Relaxed surfaces of V8MoTc2 (C2/m)

Miller indices refer to the conventional cell with roughly a = 12.5 Å, b = 4.2 Å, c = 6.6 Å, beta = 120.1°. A slab's termination, or an adsorbate's site, needn't be the most stable one. Unless it was free, the lattice is the bulk crystal's, which may come from another functional.

A (010) slab (5 Mo, 10 Tc and 40 V atoms), relaxed in r2SCAN:
55
Lattice="6.5761 0 0 -0.3557 10.7373 0 0 0 23.0133" pbc="T T F"
Mo 0 0 7.293
V 0.991 4.809 7.342
V 5.23 5.928 7.342
V 4.187 0.987 7.396
V 1.657 1.958 7.362
Tc 5.895 2.984 7.357
V 3.47 3.897 7.365
V 2.751 6.84 7.365
Tc 0.325 7.754 7.357
V 4.563 8.779 7.362
V 2.033 9.75 7.396
V 2.086 0.515 9.386
V 6.229 1.464 9.398
Tc 3.791 2.411 9.39
V 1.395 3.41 9.392
V 5.545 4.387 9.398
Mo 3.11 5.369 9.386
V 0.676 6.351 9.398
V 4.825 7.328 9.392
Tc 2.43 8.326 9.39
V -0.009 9.273 9.398
V 4.134 10.222 9.386
Mo 0 0 11.507
V 4.15 0.98 11.507
V 1.696 1.953 11.507
Tc 5.881 2.956 11.507
V 3.467 3.91 11.507
V 1.001 4.832 11.507
V 5.219 5.905 11.507
V 2.753 6.827 11.507
Tc 0.34 7.781 11.507
V 4.524 8.784 11.507
V 2.07 9.757 11.507
V 2.086 0.515 13.628
V 6.229 1.464 13.616
Tc 3.791 2.411 13.623
V 1.395 3.41 13.621
V 5.545 4.387 13.615
Mo 3.11 5.369 13.627
V 0.676 6.351 13.615
V 4.825 7.328 13.621
Tc 2.43 8.326 13.623
V -0.009 9.273 13.616
V 4.134 10.222 13.628
V 4.187 0.987 15.617
V 3.47 3.897 15.648
V 2.751 6.84 15.648
V 2.033 9.75 15.617
Mo 0 0 15.72
V 1.657 1.958 15.652
Tc 5.895 2.984 15.656
V 0.991 4.809 15.672
V 5.23 5.928 15.672
Tc 0.325 7.754 15.656
V 4.563 8.779 15.652

A (112) slab (5 Mo, 10 Tc and 40 V atoms), relaxed in r2SCAN:
55
Lattice="6.5529 0 0 -0.4079 10.6865 0 0 0 23.1356" pbc="T T F"
Mo 2.697 6.779 7.311
V 4.173 0.942 7.423
V 1.663 1.887 7.423
Tc 5.794 2.919 7.391
V 3.5 3.821 7.386
V 1.047 4.831 7.419
V 5.122 5.853 7.42
V 0.348 7.725 7.374
V 4.417 8.742 7.421
V 1.94 9.721 7.371
Tc -0.38 10.639 7.399
V 2.098 0.454 9.437
V 5.5 4.343 9.424
V 0.627 6.319 9.435
Tc 4.802 7.269 9.443
V 2.358 8.238 9.44
V -0.053 9.214 9.43
Tc 4.045 10.193 9.437
V 6.194 1.44 9.45
V 3.767 2.433 9.462
Mo 1.367 3.388 9.451
V 3.088 5.34 9.45
Mo 0 0 11.568
V 4.15 0.949 11.558
V 1.712 1.957 11.579
V 5.798 2.938 11.574
Tc 3.45 3.878 11.582
V 1.007 4.87 11.564
V 5.138 5.816 11.572
Tc 2.695 6.808 11.553
V 0.347 7.748 11.561
V 4.433 8.729 11.556
V 1.995 9.737 11.578
Tc 2.1 0.493 13.698
V 6.198 1.472 13.705
V 3.788 2.448 13.695
Tc 1.343 3.417 13.692
V 5.518 4.367 13.7
V 3.057 5.347 13.685
V 0.645 6.344 13.712
Mo 4.779 7.299 13.684
V 2.378 8.254 13.673
V -0.049 9.246 13.685
V 4.047 10.232 13.699
Tc 6.525 0.048 15.737
V 1.728 1.945 15.715
V 1.023 4.833 15.716
V 5.098 5.856 15.717
V 2.645 6.866 15.749
Tc 0.351 7.767 15.744
V 4.482 8.799 15.712
V 1.972 9.745 15.713
V 4.205 0.965 15.765
V 5.797 2.962 15.761
Mo 3.448 3.907 15.825

A (40-3) slab (5 Mo, 10 Tc and 40 V atoms), relaxed in r2SCAN:
55
Lattice="4.2167 0 0 2.1083 16.553 0 0 0 23.2076" pbc="T T F"
V 4.217 6.031 7.346
Mo 4.217 0.008 7.354
Tc 4.217 3.045 7.398
V 2.108 4.462 7.41
V 2.108 7.498 7.406
V 4.217 9.009 7.357
V 2.109 10.477 7.423
Tc 2.108 13.511 7.443
V 2.108 1.511 7.455
V 4.216 12.056 7.456
V 4.217 15.04 7.47
Tc 2.108 9.058 9.443
V 2.108 12.077 9.426
V 4.217 1.493 9.474
Tc 2.108 2.98 9.492
V 4.217 4.502 9.452
Mo 2.108 6.019 9.471
V 4.217 7.539 9.471
V 4.217 10.534 9.463
V 4.217 13.553 9.509
V 2.108 15.049 9.452
V 4.217 16.521 9.511
V 4.217 0.006 11.605
V 2.108 1.545 11.578
V 4.217 3.02 11.627
V 2.108 4.522 11.581
V 4.217 5.997 11.629
V 2.108 7.536 11.602
Tc 4.217 9.009 11.603
V 2.108 10.53 11.583
Mo 4.217 12.048 11.604
V 2.108 13.565 11.625
Tc 4.217 15.086 11.605
V 2.108 0.003 13.736
Mo 4.217 1.523 13.737
Tc 4.217 4.562 13.715
V 2.108 6.049 13.734
V 4.217 7.574 13.697
V 4.217 10.543 13.699
V 4.217 13.561 13.745
V 2.108 3.04 13.756
V 2.108 9.046 13.756
V 2.108 12.018 13.782
Tc 2.108 15.037 13.764
V 4.216 9.055 15.737
V 4.217 0.044 15.801
V 4.217 3.08 15.798
Tc 2.108 4.497 15.809
V 4.217 6.031 15.753
Tc 2.109 10.584 15.764
V 4.217 12.039 15.752
V 2.108 13.618 15.784
V 2.108 1.51 15.861
Mo 2.108 7.534 15.854
V 4.216 15.086 15.851

A (51-1) slab (5 Mo, 10 Tc and 40 V atoms), relaxed in r2SCAN:
55
Lattice="7.8119 0 0 0.4965 8.9774 0 0 0 23.1705" pbc="T T F"
Mo 3.726 3.289 7.333
V 6.644 4.096 7.339
V 5.747 1.644 7.434
V 0.791 2.459 7.423
V 4.554 5.739 7.446
V 7.403 6.552 7.418
Tc 2.509 7.346 7.434
Tc 5.46 8.197 7.388
V 0.576 8.96 7.394
V 2.903 0.788 7.454
V 1.706 4.899 7.459
Tc 7.226 2.061 9.435
V 2.314 2.853 9.44
V 5.174 3.674 9.443
V 1.126 6.955 9.422
V 6.861 8.582 9.443
V 1.425 0.422 9.476
Tc 4.314 1.23 9.484
V 0.253 4.492 9.47
V 3.108 5.29 9.497
Mo 6.021 6.126 9.468
V 3.977 7.758 9.467
V 2.913 0.822 11.549
Mo 0 0 11.585
V 5.767 1.642 11.577
V 0.84 2.455 11.585
V 3.7 3.278 11.586
Tc 6.606 4.068 11.606
Tc 1.702 4.909 11.565
V 4.609 5.7 11.584
V 7.469 6.522 11.586
V 2.541 7.335 11.593
V 5.396 8.155 11.622
V 1.447 0.395 13.727
V 4.332 1.22 13.704
V 7.182 2.022 13.748
Mo 2.288 2.852 13.702
V 5.2 3.687 13.673
V 8.056 4.485 13.701
V 3.134 5.304 13.727
V 5.994 6.124 13.73
Tc 1.082 6.916 13.735
Tc 3.994 7.747 13.686
V 6.884 8.555 13.694
Tc 5.799 1.632 15.737
V 3.755 3.239 15.725
V 6.602 4.078 15.711
V 7.518 6.519 15.747
V 2.561 7.334 15.737
V 5.406 8.189 15.717
V 7.733 0.018 15.776
Tc 2.848 0.78 15.782
V 0.906 2.425 15.753
V 1.664 4.881 15.832
Mo 4.583 5.688 15.837

A (10-1) slab (4 Mo, 8 Tc and 32 V atoms), relaxed in r2SCAN with the first 16 atoms held:
44
Lattice="4.2167 0 0 0 10.7431 0 0 0 27.3462" pbc="T T F"
V 0 4.002 11.418
Mo 2.108 5.48 11.731
V 0 6.959 12.045
Tc 2.108 8.461 12.317
V 0 9.899 12.626
V 2.108 0.682 12.886
V 0 2.113 13.265
V 2.108 3.585 13.484
V 0 5.016 13.863
V 2.108 6.543 14.123
Tc 0 7.98 14.432
V 2.108 9.482 14.704
Mo 0 0.218 15.018
V 2.108 1.696 15.331
Tc 0 3.198 15.604
V 2.108 4.636 15.913
V 0 4.892 7.527
V 2.108 6.504 7.712
Tc 0 7.826 7.966
V 2.108 9.342 8.266
Mo 0 0.075 8.461
V 2.108 1.528 8.808
Tc 0 3.014 9.072
V 2.108 4.445 9.286
V 0 5.937 9.603
V 2.108 7.402 9.975
V 0 8.885 10.216
V 2.108 10.315 10.557
V 0 1.059 10.821
Tc 2.108 2.508 11.135
V 0 6.151 16.202
V 2.108 7.579 16.562
V 0 9.056 16.784
V 2.108 10.496 17.144
V 0 1.271 17.401
Tc 2.108 2.731 17.702
V 0 4.253 18.044
Mo 2.108 5.715 18.314
V 0 7.216 18.56
Tc 2.108 8.686 18.831
V 0 10.066 19.085
V 2.108 0.887 19.426
V 0 2.214 19.693
V 2.108 3.671 19.851

A (310) slab (4 Mo, 8 Tc and 32 V atoms), relaxed in r2SCAN:
44
Lattice="6.5761 0 0 3.1102 8.2963 0 0 0 25.2465" pbc="T T F"
V 4.608 5.732 7.596
V 4.168 8.211 7.734
V 7.313 2.56 8.022
Tc 6.95 5.11 8.171
V 6.57 7.627 8.352
Mo 3.157 1.936 8.492
V 2.726 4.435 8.859
Tc 9.043 7.033 9.01
V 5.531 1.226 9.305
V 5.243 3.824 9.442
V 4.836 6.346 9.811
V 1.425 0.609 9.998
V 7.609 3.124 10.282
V 7.262 5.717 10.506
Tc 6.909 8.272 10.76
V 3.481 2.528 10.986
Mo 3.114 5.083 11.272
V 9.331 7.652 11.519
Tc 5.894 1.922 11.738
V 5.547 4.435 12.028
V 5.228 7.026 12.225
V 1.693 1.26 12.504
V 7.993 3.821 12.743
V 7.569 6.352 13.021
V 4.14 0.646 13.218
Tc 3.792 3.16 13.509
V 3.465 5.726 13.728
Mo 9.682 8.295 13.974
V 6.206 2.554 14.261
Tc 5.887 5.106 14.486
V 5.535 7.661 14.741
V 2.078 1.957 14.964
V 1.685 4.472 15.249
V 7.961 7.032 15.435
V 4.443 1.257 15.805
V 4.156 3.856 15.941
Tc 3.754 6.344 16.237
V 0.384 0.646 16.387
Mo 6.529 3.145 16.754
V 6.227 5.751 16.894
Tc 5.847 8.268 17.075
V 2.373 2.522 17.224
V 2.052 5.166 17.513
V 8.189 7.646 17.65

A (11-2) slab (5 Mo, 10 Tc and 40 V atoms), relaxed in r2SCAN:
55
Lattice="6.5529 0 0 0.7183 8.9624 0 0 0 27.0207" pbc="T T F"
Tc 0.816 4.958 7.51
V 2.729 2.737 7.752
V 4.917 0.62 7.941
V 1.022 7.319 8.127
V 3.04 5.193 8.215
Mo 5.179 3.02 8.398
V 0.746 0.856 8.685
V 3.456 7.667 8.906
V 5.564 5.501 9.108
V 1.056 3.403 9.354
Tc 3.103 1.203 9.588
Tc 5.924 8.013 9.804
V 1.435 5.841 10.111
V 3.484 3.662 10.302
V 5.549 1.52 10.535
V 1.737 8.305 10.724
Mo 3.842 6.144 10.962
V 5.94 3.974 11.223
V 1.406 1.815 11.458
V 4.2 8.626 11.659
V 6.225 6.461 11.879
Tc 1.737 4.285 12.136
Tc 3.862 2.144 12.368
V 6.632 8.921 12.609
V 2.129 6.774 12.829
V 4.182 4.619 13.048
V 6.199 2.447 13.276
Mo 1.765 0.291 13.51
V 4.601 7.098 13.745
V 6.619 4.926 13.972
V 2.118 2.771 14.191
V 4.168 0.624 14.412
Tc 6.939 7.401 14.652
Tc 2.511 5.26 14.885
V 4.575 3.084 15.142
V 6.601 0.919 15.361
V 2.842 7.73 15.563
V 4.86 5.571 15.798
Mo 0.406 3.401 16.059
V 2.511 1.24 16.296
V 5.252 8.025 16.486
V 0.763 5.883 16.719
V 2.812 3.704 16.91
Tc 4.876 1.532 17.217
Tc 1.145 8.342 17.433
V 3.191 6.142 17.667
V 5.236 4.044 17.912
V 0.791 1.878 18.114
V 3.502 8.689 18.336
Mo 5.622 6.525 18.623
V 1.207 4.352 18.805
V 3.226 2.226 18.894
V 5.883 8.925 19.079
V 1.518 6.808 19.269
Tc 3.431 4.587 19.511

A (132) slab (9 Mo, 18 Tc and 72 V atoms), relaxed in r2SCAN:
99
Lattice="11.2736 0 0 4.0191 10.8186 0 0 0 24.3747" pbc="T T F"
Mo 9.721 8.505 7.425
V 1.805 0.703 7.452
Tc 4.044 1.629 7.458
V 6.549 2.616 7.509
V 9.006 3.638 7.52
Tc 11.445 4.671 7.475
V 2.369 5.595 7.475
V 4.906 6.68 7.505
V 7.417 7.599 7.461
V 12.136 9.621 7.514
V 14.647 10.527 7.465
Tc 6.486 0.349 8.542
V 8.858 1.317 8.507
V 11.309 2.315 8.513
V 2.455 3.242 8.498
Mo 4.82 4.302 8.483
V 7.247 5.265 8.541
V 9.691 6.242 8.536
V 12.107 7.249 8.525
Tc 3.216 8.197 8.51
V 5.685 9.203 8.536
V 8.097 10.195 8.528
Mo 0.025 0.021 9.735
V 2.412 1.014 9.748
V 4.816 1.988 9.711
V 7.263 2.976 9.713
V 12.083 4.918 9.732
V 3.203 5.902 9.727
Tc 5.661 6.923 9.743
V 8.037 7.865 9.735
V 10.456 8.848 9.719
V 12.893 9.846 9.706
Tc 9.652 3.921 9.75
V 7.234 0.665 10.97
V 9.657 1.669 10.979
Tc 12.107 2.66 10.986
V 3.171 3.604 10.975
V 5.621 4.622 10.973
V 8.073 5.574 10.981
Mo 10.472 6.567 10.987
V 12.846 7.563 10.988
V 4.033 8.533 10.964
V 6.494 9.548 10.984
Tc 8.831 10.493 10.967
V 0.772 0.353 12.173
V 3.25 1.331 12.189
Mo 5.623 2.315 12.187
V 7.996 3.299 12.186
V 10.475 4.277 12.202
V 12.939 5.294 12.216
Tc 3.981 6.23 12.174
V 6.424 7.229 12.199
V 8.842 8.22 12.176
Tc 11.284 9.219 12.2
V 13.601 10.155 12.158
V 5.625 0.009 13.402
V 8.076 1.026 13.399
Tc 10.413 1.97 13.388
V 1.589 2.961 13.396
V 4.012 3.966 13.405
Tc 6.434 4.956 13.407
V 8.772 5.901 13.391
V 11.233 6.916 13.41
V 13.693 7.886 13.387
Mo 4.794 8.883 13.387
V 7.192 9.875 13.393
Tc 1.594 0.709 14.624
V 8.835 3.617 14.627
Mo 11.221 4.609 14.639
V 7.229 7.584 14.64
Tc 9.604 8.526 14.631
V 12.063 9.547 14.648
V 14.457 10.531 14.643
V 3.983 1.655 14.661
V 6.43 2.642 14.663
V 2.372 5.603 14.669
V 4.81 6.601 14.656
Tc 4.76 4.281 15.833
V 7.168 5.254 15.847
V 9.58 6.246 15.839
V 3.159 8.2 15.85
V 5.575 9.207 15.839
V 8.018 10.184 15.833
Mo 6.427 0.328 15.892
V 8.792 1.388 15.876
V 11.211 2.315 15.862
V 2.389 3.313 15.868
Tc 12.05 7.252 15.865
V 2.24 0.992 16.855
V 4.698 2.014 16.866
Tc 7.203 3.001 16.916
V 9.441 3.927 16.923
V 11.892 4.922 16.909
V 3.13 5.829 16.861
Mo 5.545 6.944 16.95
V 7.849 7.851 16.914
V 10.359 8.769 16.87
V 12.897 9.854 16.9
Tc 15.094 10.778 16.9

A (102) slab (9 Mo, 18 Tc and 72 V atoms), relaxed in r2SCAN:
99
Lattice="4.2167 0 0 0 28.6846 0 0 0 24.4867" pbc="T T F"
Mo 0 4.101 7.404
V 0 1.734 7.478
V 0 6.762 7.53
V 0 9.439 7.472
V 0 12.207 7.469
Tc 0 14.655 7.503
V 0 17.28 7.526
Tc 0 22.591 7.538
V 0 25.028 7.483
V 0 27.657 7.542
V 0 19.891 7.561
V 2.108 7.798 8.53
Mo 2.108 10.436 8.487
Tc 2.108 28.67 8.533
V 2.108 2.573 8.562
V 2.108 5.171 8.56
V 2.108 13.05 8.582
V 2.108 15.637 8.591
V 2.108 18.288 8.575
Tc 2.108 20.811 8.586
V 2.108 23.425 8.568
V 2.108 26.053 8.586
V 0 0.879 9.726
V 0 8.646 9.701
V 0 11.305 9.732
V 0 13.921 9.748
V 0 3.453 9.769
Tc 0 6.063 9.77
Mo 0 16.524 9.816
V 0 19.114 9.833
V 0 21.749 9.788
V 0 24.371 9.784
Tc 0 26.904 9.779
V 2.108 1.77 11.018
Tc 2.108 4.297 11.011
V 2.108 6.94 10.996
V 2.108 9.564 10.988
Tc 2.108 12.192 11.002
V 2.108 14.72 11.048
V 2.108 20.015 11.033
V 2.108 27.812 11.007
V 2.108 17.39 11.087
Mo 2.108 22.585 11.051
V 2.108 25.185 11.068
Mo 0 0 12.243
V 0 2.564 12.246
V 0 5.207 12.234
V 0 7.885 12.183
Tc 0 10.395 12.19
V 0 13.026 12.231
V 0 26.12 12.241
V 0 15.659 12.255
Tc 0 18.289 12.297
V 0 20.799 12.303
V 0 23.478 12.253
V 2.108 3.499 13.418
Mo 2.108 6.1 13.435
V 2.108 11.295 13.4
V 2.108 13.965 13.438
V 2.108 0.872 13.479
V 2.108 8.67 13.454
Tc 2.108 16.492 13.485
V 2.108 19.121 13.498
V 2.108 21.745 13.491
Tc 2.108 24.388 13.476
V 2.108 26.914 13.469
Tc 0 1.78 14.708
V 0 4.313 14.702
V 0 6.936 14.699
V 0 9.57 14.653
Mo 0 12.16 14.671
V 0 14.764 14.738
Tc 0 22.621 14.717
V 0 25.232 14.718
V 0 17.379 14.755
V 0 20.038 14.786
V 0 27.806 14.76
V 2.108 2.632 15.901
V 2.108 5.259 15.919
Tc 2.108 7.873 15.9
V 2.108 10.397 15.912
V 2.108 13.048 15.896
V 2.108 15.634 15.905
V 2.108 23.514 15.927
V 2.108 26.111 15.924
Tc 2.108 0.014 15.954
Mo 2.108 18.248 16
V 2.108 20.887 15.957
V 0 1.028 16.945
Tc 0 6.093 16.949
V 0 8.793 16.926
V 0 3.656 17.004
V 0 11.405 16.961
Tc 0 14.029 16.984
V 0 16.478 17.018
V 0 19.245 17.015
V 0 21.923 16.957
V 0 26.95 17.008
Mo 0 24.583 17.083

A (100) slab (2 Mo, 4 Tc and 16 V atoms), relaxed in r2SCAN:
22
Lattice="4.2167 0 0 0 6.5761 0 0 0 24.7664" pbc="T T F"
Tc 0 6.297 7.492
V 2.108 1.726 7.909
V 0 3.971 8.299
V 2.108 5.944 8.717
V 0 1.374 9.18
Mo 2.108 3.479 9.638
V 0 5.573 10.246
V 2.108 1.045 10.69
V 0 3.118 11.18
V 2.108 5.159 11.667
Tc 0 0.681 12.129
Tc 2.108 2.785 12.637
V 0 4.883 13.1
V 2.108 0.348 13.586
V 0 2.421 14.076
V 2.108 4.469 14.52
Mo 0 6.563 15.128
V 2.108 2.092 15.586
V 0 4.098 16.05
V 2.108 6.071 16.467
V 0 1.739 16.857
Tc 2.108 3.745 17.275

A (31-1) slab (4 Mo, 8 Tc and 32 V atoms), relaxed in r2SCAN with the first 16 atoms held:
44
Lattice="6.729 0 0 2.066 7.5338 0 0 0 26.0188" pbc="T T F"
V 6.762 5.974 10.981
V 4.711 1.417 11.256
V 4.72 4.385 11.536
Tc 4.78 7.387 11.807
Tc 2.694 2.869 12.03
V 2.754 5.871 12.301
V 0.697 1.305 12.581
V 7.441 4.282 12.856
V 7.472 7.231 13.163
Mo 5.408 2.722 13.387
V 5.41 5.748 13.61
V 3.375 1.163 13.918
V 3.39 4.139 14.193
V 3.399 7.107 14.472
Tc 1.393 2.576 14.744
Tc 8.102 5.592 14.966
V 3.317 1.838 7.505
Mo 3.526 4.838 7.719
V 1.315 0.292 7.869
V 1.424 3.236 8.139
V 8.145 6.208 8.382
V 6.069 1.665 8.604
Tc 6.192 4.648 8.866
Tc 4.018 0.172 9.055
V 4.061 3.129 9.369
V 4.08 6.103 9.631
V 2.006 1.551 9.926
V 2.076 4.519 10.209
Mo 8.775 7.531 10.451
V 6.733 3.031 10.678
V 6.091 1.047 15.251
V 6.117 4.032 15.53
V 6.122 7.003 15.755
V 4.097 2.446 16.088
Mo 4.073 5.457 16.339
V 2.022 0.916 16.566
V 2.046 3.836 16.866
V 1.937 6.856 17.146
V 6.714 2.242 17.407
Tc 6.732 5.242 17.646
Tc 4.667 0.807 17.863
V 4.786 3.775 18.032
V 4.934 6.765 18.253
V 2.671 2.119 18.458

A (20-1) slab (2 Mo, 4 Tc and 16 V atoms), relaxed in r2SCAN with the first 8 atoms held:
22
Lattice="4.2167 0 0 2.1083 6.3902 0 0 0 25.0906" pbc="T T F"
V 4.217 0.724 10.829
V 4.217 5.692 11.24
V 2.108 4.249 11.801
Tc 4.217 2.858 12.276
V 2.108 1.429 12.815
Mo 0 0 13.306
V 4.217 4.961 13.797
Tc 2.108 3.532 14.336
V 4.217 4.211 7.558
Mo 2.108 2.792 7.855
V 4.217 1.43 8.353
Tc 4.217 6.357 8.855
V 2.108 4.966 9.256
V 4.217 3.534 9.825
V 2.108 2.11 10.252
V 4.217 2.15 14.813
V 2.108 0.706 15.357
V 2.108 5.659 15.819
V 4.217 4.3 16.301
V 2.108 2.89 16.767
V 4.217 1.466 17.161
Tc 2.108 0.113 17.55

A (111) slab (4 Mo, 8 Tc and 32 V atoms), relaxed in r2SCAN with the first 16 atoms held:
44
Lattice="6.5529 0 0 -1.7646 7.61 0 0 0 26.2314" pbc="T T F"
V 4.195 2.14 11.097
Tc -0.025 1.23 11.349
V 2.421 0.293 11.628
V 3.085 6.974 11.908
Tc -1.021 6.037 12.187
V 1.312 5.126 12.439
V 3.783 4.186 12.726
V -0.326 3.21 12.971
Mo 2.075 2.308 13.261
V 4.476 1.405 13.55
V 0.367 0.43 13.795
V 1.074 7.099 14.083
Tc 3.407 6.189 14.334
V -0.7 5.252 14.613
V 1.729 4.323 14.893
Tc 4.175 3.386 15.173
Mo 4.629 7.521 7.543
V 0.596 6.671 7.772
V 3.119 5.621 7.984
V -0.991 4.771 8.158
Tc 1.352 3.867 8.418
V 3.803 2.887 8.704
V -0.271 2.034 8.979
Tc 2.091 1.065 9.192
V 4.434 0.19 9.38
V -1.437 6.83 9.74
V 1.005 5.869 9.969
Mo 3.436 4.944 10.287
V -0.702 4.039 10.548
V 1.734 3.084 10.805
V -0.041 2.468 15.444
V 2.429 1.539 15.728
V 4.855 0.583 15.969
Mo -1.064 7.26 16.235
V 1.374 6.355 16.52
V 3.782 5.365 16.858
V -0.273 4.441 17.08
Tc 2.048 3.553 17.296
V 4.446 2.651 17.558
V 0.328 1.698 17.81
Tc 2.778 0.733 18.063
V 3.369 7.544 18.286
V -0.731 6.529 18.477
V 1.791 5.582 18.654

A (11-1) slab (3 Mo, 6 Tc and 24 V atoms), relaxed in r2SCAN with the first 13 atoms held:
33
Lattice="6.5529 0 0 2.075 6.4011 0 0 0 24.9134" pbc="T T F"
V 7.617 5.98 10.525
V 5.548 3.836 10.839
V 3.488 1.65 11.178
V 3.493 5.907 11.492
V 1.439 3.712 11.837
V 5.96 1.579 12.159
Tc 5.94 5.829 12.467
Mo 3.84 3.657 12.783
Tc 1.74 1.485 13.099
V 8.272 5.735 13.407
V 6.241 3.602 13.729
V 4.186 1.408 14.074
V 4.191 5.665 14.388
V 6.856 1.941 7.483
V 6.964 6.178 7.773
V 4.795 4.1 8.13
V 2.655 1.879 8.371
V 2.786 6.172 8.573
Tc 7.261 3.996 8.869
Mo 5.179 1.799 9.209
Tc 5.169 6.055 9.53
V 3.093 3.915 9.831
V 1.052 1.765 10.188
V 2.095 3.49 14.703
V 6.618 1.347 15.093
V 6.639 5.557 15.401
V 4.536 3.472 15.694
Tc 2.551 1.265 16.05
Mo 2.54 5.547 16.405
Tc 7.004 3.329 16.535
V 4.825 1.281 16.807
V 4.965 5.438 17.124
V 2.803 3.331 17.402

A (40-1) slab (4 Mo, 8 Tc and 32 V atoms), relaxed in r2SCAN with the first 16 atoms held:
44
Lattice="4.2167 0 0 2.1083 11.387 0 0 0 26.6716" pbc="T T F"
Mo 2.108 5.588 11.203
V 2.108 8.19 11.48
V 2.108 10.818 11.786
Tc 4.217 1.999 12.016
V 4.217 4.576 12.326
V 4.217 7.2 12.672
V 4.217 9.774 12.835
V 2.108 1.011 13.181
Tc 2.108 3.589 13.491
V 2.108 6.156 13.721
V 2.108 8.785 14.027
Mo 0 0 14.304
V 4.217 2.602 14.581
V 4.217 5.231 14.886
Tc 4.217 7.798 15.117
V 4.217 10.376 15.427
Tc 4.217 3.454 7.56
V 4.217 5.95 7.734
V 4.217 8.672 8.013
Mo 4.217 11.278 8.208
V 2.108 2.456 8.495
V 2.108 5.027 8.723
Tc 2.108 7.617 8.902
V 2.108 10.175 9.26
V 4.217 1.385 9.457
V 4.217 4 9.772
V 4.217 6.59 10.058
Tc 4.217 9.182 10.365
V 2.108 0.36 10.573
V 2.108 2.963 10.945
V 2.108 1.629 15.771
V 2.108 4.219 15.989
V 2.108 6.805 16.32
Tc 2.108 9.373 16.594
V 4.217 0.564 16.834
V 4.217 3.189 17.185
Mo 4.217 5.794 17.462
V 4.217 8.408 17.673
V 4.217 11.014 17.974
Tc 2.108 2.154 18.142
V 2.108 4.693 18.389
V 2.108 7.328 18.693
V 2.108 9.87 18.909
V 4.217 1.116 19.086

A (110) slab (3 Mo, 6 Tc and 24 V atoms), relaxed in r2SCAN:
33
Lattice="6.5529 0 0 -3.1213 5.7882 0 0 0 25.9637" pbc="T T F"
V -0.915 4.501 7.55
V 1.82 1.383 7.818
Tc 1.352 3.943 8.093
V 4.127 0.68 8.361
V 3.757 3.253 8.785
Mo 0.029 0.008 9.013
V -0.338 2.561 9.388
V -0.701 5.143 9.776
Tc 2.108 1.903 10.144
V 1.721 4.484 10.465
V 4.467 1.26 10.804
V 4.181 3.809 11.213
V 0.36 0.607 11.569
Tc -0.017 3.147 11.905
V -0.315 5.692 12.276
V 2.429 2.502 12.639
Mo 2.075 5.057 12.982
V 4.843 1.823 13.325
V -2.088 4.421 13.688
Tc 0.735 1.178 14.059
V 0.359 3.718 14.395
V 3.09 0.516 14.75
V 2.804 3.065 15.16
V 2.429 5.629 15.499
Tc 5.163 2.422 15.819
V -1.702 4.97 16.187
V 1.056 1.764 16.576
Mo 0.689 4.317 16.951
V 3.514 1.072 17.178
V 3.144 3.645 17.603
Tc 5.92 0.382 17.87
V -1.102 2.942 18.146
V -1.488 5.613 18.414
